Relaxed structures from a DFT study of CH3CCH adsorbed on Mo/Si-terminated tetragonal MoSi2(110)

They can include metastable forms and reference structures, such as a clean host or a free molecule. Learned potentials proposed many of the starting structures, and made any amorphous part.

A slab (C3H4Mo28Si56), relaxed in rev-vdW-DF2 with the first 42 atoms held:
91
Lattice="12.0174 0 0 -6.0044 10.4182 0 0 0 22.5" pbc="T T F"
Si 10.746 0.245 6
Mo 8.155 0.744 6
Si 5.564 1.243 6
Si 3.021 1.733 6
Mo 0.43 2.232 6
Si 9.857 2.732 6
Si 7.314 3.222 6
Mo 4.723 3.721 6
Si 2.132 4.22 6
Si -0.411 4.71 6
Mo -3.002 5.209 6
Si 6.424 5.708 6
Si 3.881 6.198 6
Mo 1.29 6.697 6
Si -1.301 7.197 6
Si -3.844 7.686 6
Mo 5.583 8.186 6
Si 2.992 8.685 6
Si 0.449 9.175 6
Mo -2.142 9.674 6
Si -4.733 10.173 6
Mo 0 0 8.274
Si 9.426 0.499 8.274
Si 6.884 0.989 8.274
Mo 4.293 1.488 8.274
Si 1.702 1.988 8.274
Si -0.841 2.477 8.274
Mo 8.585 2.977 8.274
Si 5.994 3.476 8.274
Si 3.451 3.966 8.274
Mo 0.86 4.465 8.274
Si -1.731 4.964 8.274
Si 7.744 5.454 8.274
Mo 5.153 5.953 8.274
Si 2.562 6.452 8.274
Si 0.019 6.942 8.274
Mo -2.572 7.441 8.274
Si 6.854 7.941 8.274
Si 4.312 8.431 8.274
Mo 1.721 8.93 8.274
Si -0.871 9.429 8.274
Si -3.413 9.919 8.274
Mo 8.153 0.733 10.498
Mo 0.431 2.233 10.511
Mo 4.725 3.719 10.515
Mo 1.298 6.7 10.5
Mo 5.577 8.195 10.5
Mo -2.143 9.68 10.517
Si 10.743 0.249 10.557
Si 5.567 1.245 10.563
Si 3.022 1.737 10.567
Si 9.857 2.723 10.574
Si 7.31 3.216 10.576
Si 2.142 4.217 10.554
Si -0.406 4.721 10.566
Mo -2.999 5.229 10.63
Si 6.426 5.72 10.571
Si 3.875 6.2 10.555
Si -1.297 7.204 10.591
Si -3.844 7.697 10.582
Si 2.995 8.685 10.554
Si 0.445 9.174 10.559
Si -4.731 10.177 10.565
Mo 12.013 0.006 12.713
Mo 4.293 1.48 12.719
Mo 8.567 2.886 12.711
Mo 0.887 4.468 12.692
Mo 5.134 5.977 12.695
Mo 1.724 8.92 12.699
Si 9.398 0.469 12.793
Si 6.9 0.955 12.793
Si 1.681 1.992 12.808
Si -0.814 2.447 12.828
Si 5.959 3.455 12.838
Si 3.478 3.968 12.818
Si 2.544 6.454 12.813
Si 0.069 6.933 12.807
Mo -2.566 7.503 12.798
Si 6.811 7.949 12.781
Si 4.326 8.436 12.799
Si -0.878 9.422 12.81
Si -3.405 9.92 12.818
Si -1.633 4.821 12.931
Si 7.606 5.371 12.961
C -2.148 5.889 14.382
C -3.529 6.159 14.441
H -1.461 6.109 15.211
H 6.82 7.133 15.453
C 7.802 6.687 15.676
H -3.6 7.447 16.185
H 7.633 5.859 16.386

A slab (C3H4Mo28Si56), relaxed in rev-vdW-DF2 with the first 42 atoms held:
91
Lattice="12.0174 0 0 -6.0044 10.4182 0 0 0 22.5" pbc="T T F"
Si 10.746 0.245 6
Mo 8.155 0.744 6
Si 5.564 1.243 6
Si 3.021 1.733 6
Mo 0.43 2.232 6
Si 9.857 2.732 6
Si 7.314 3.222 6
Mo 4.723 3.721 6
Si 2.132 4.22 6
Si -0.411 4.71 6
Mo -3.002 5.209 6
Si 6.424 5.708 6
Si 3.881 6.198 6
Mo 1.29 6.697 6
Si -1.301 7.197 6
Si -3.844 7.686 6
Mo 5.583 8.186 6
Si 2.992 8.685 6
Si 0.449 9.175 6
Mo -2.142 9.674 6
Si -4.733 10.173 6
Mo 0 0 8.274
Si 9.426 0.499 8.274
Si 6.884 0.989 8.274
Mo 4.293 1.488 8.274
Si 1.702 1.988 8.274
Si -0.841 2.477 8.274
Mo 8.585 2.977 8.274
Si 5.994 3.476 8.274
Si 3.451 3.966 8.274
Mo 0.86 4.465 8.274
Si -1.731 4.964 8.274
Si 7.744 5.454 8.274
Mo 5.153 5.953 8.274
Si 2.562 6.452 8.274
Si 0.019 6.942 8.274
Mo -2.572 7.441 8.274
Si 6.854 7.941 8.274
Si 4.312 8.431 8.274
Mo 1.721 8.93 8.274
Si -0.871 9.429 8.274
Si -3.413 9.919 8.274
Mo 8.155 0.745 10.518
Mo 0.429 2.228 10.525
Si 7.33 3.219 10.536
Si 2.115 4.223 10.535
Mo -3.001 5.213 10.524
Mo 1.291 6.698 10.517
Mo 5.583 8.197 10.501
Mo -2.142 9.666 10.502
Si 10.742 0.246 10.569
Si 5.562 1.235 10.573
Si 3.02 1.725 10.573
Si 9.86 2.733 10.575
Mo 4.721 3.717 10.583
Si -0.415 4.71 10.573
Si 6.424 5.718 10.572
Si 3.883 6.207 10.572
Si -1.297 7.196 10.569
Si -3.844 7.69 10.562
Si 2.995 8.686 10.559
Si 0.447 9.175 10.559
Si -4.732 10.17 10.562
Mo 8.576 2.985 12.719
Mo 0.868 4.461 12.717
Mo -2.567 7.47 12.711
Mo 1.72 8.931 12.702
Mo 6.009 10.394 12.711
Si 9.403 0.503 12.841
Si 6.941 0.966 12.84
Mo 4.298 1.511 12.758
Si 1.637 1.972 12.849
Si 6.115 3.471 12.825
Si 3.334 3.997 12.826
Si 7.81 5.479 12.845
Mo 5.149 5.936 12.75
Si 2.504 6.482 12.838
Si 0.044 6.941 12.843
Si 6.825 7.93 12.8
Si 4.332 8.416 12.798
Si -0.887 9.435 12.792
Si -3.392 9.924 12.794
Si -0.815 2.469 12.855
Si -1.756 4.977 12.854
C 4.584 3.007 14.288
C 4.857 4.41 14.283
H 4.95 4.901 15.269
H 4.239 1.177 15.439
C 4.443 2.252 15.588
H 5.373 2.341 16.177
H 3.608 2.67 16.177

A slab (C3H4Mo28Si56), relaxed in rev-vdW-DF2 with the first 42 atoms held:
91
Lattice="12.0174 0 0 -6.0044 10.4182 0 0 0 22.5" pbc="T T F"
Si 10.746 0.245 6
Mo 8.155 0.744 6
Si 5.564 1.243 6
Si 3.021 1.733 6
Mo 0.43 2.232 6
Si 9.857 2.732 6
Si 7.314 3.222 6
Mo 4.723 3.721 6
Si 2.132 4.22 6
Si -0.411 4.71 6
Mo -3.002 5.209 6
Si 6.424 5.708 6
Si 3.881 6.198 6
Mo 1.29 6.697 6
Si -1.301 7.197 6
Si -3.844 7.686 6
Mo 5.583 8.186 6
Si 2.992 8.685 6
Si 0.449 9.175 6
Mo -2.142 9.674 6
Si -4.733 10.173 6
Mo 0 0 8.274
Si 9.426 0.499 8.274
Si 6.884 0.989 8.274
Mo 4.293 1.488 8.274
Si 1.702 1.988 8.274
Si -0.841 2.477 8.274
Mo 8.585 2.977 8.274
Si 5.994 3.476 8.274
Si 3.451 3.966 8.274
Mo 0.86 4.465 8.274
Si -1.731 4.964 8.274
Si 7.744 5.454 8.274
Mo 5.153 5.953 8.274
Si 2.562 6.452 8.274
Si 0.019 6.942 8.274
Mo -2.572 7.441 8.274
Si 6.854 7.941 8.274
Si 4.312 8.431 8.274
Mo 1.721 8.93 8.274
Si -0.871 9.429 8.274
Si -3.413 9.919 8.274
Mo 8.157 0.737 10.509
Mo 0.428 2.232 10.514
Si 9.849 2.726 10.543
Mo 4.705 3.719 10.512
Mo 9.016 5.202 10.544
Mo 1.291 6.7 10.503
Mo 5.582 8.195 10.515
Mo -2.145 9.677 10.507
Si 10.741 0.246 10.568
Si 5.565 1.258 10.556
Si 3.017 1.732 10.566
Si 2.134 4.22 10.56
Si -0.415 4.712 10.564
Si 6.428 5.686 10.59
Si 3.879 6.201 10.551
Si -1.302 7.198 10.556
Si -3.849 7.682 10.577
Si 2.994 8.682 10.562
Si 0.443 9.174 10.56
Si -4.732 10.176 10.57
Si 7.301 3.232 10.665
Mo 12.001 0.016 12.724
Mo 4.299 1.478 12.708
Mo 0.857 4.463 12.711
Mo 5.136 5.958 12.694
Mo -2.548 7.469 12.713
Mo 1.719 8.926 12.713
Si 9.401 0.496 12.809
Si 6.881 0.992 12.768
Si 1.676 1.993 12.82
Si -0.841 2.493 12.795
Mo 8.587 2.944 12.811
Si 3.458 3.96 12.83
Si -1.716 4.983 12.81
Si 2.544 6.456 12.802
Si 0.043 6.94 12.789
Si 6.817 7.975 12.836
Si 4.314 8.414 12.81
Si -0.875 9.442 12.795
Si -3.383 9.923 12.814
Si 7.719 5.627 13.054
Si 5.846 3.481 13.217
C 8.06 4.449 14.498
C 7.161 3.369 14.598
H 8.775 4.691 15.295
H 6.496 1.552 15.591
C 7.063 2.472 15.806
H 8.056 2.179 16.183
H 6.535 3.004 16.617
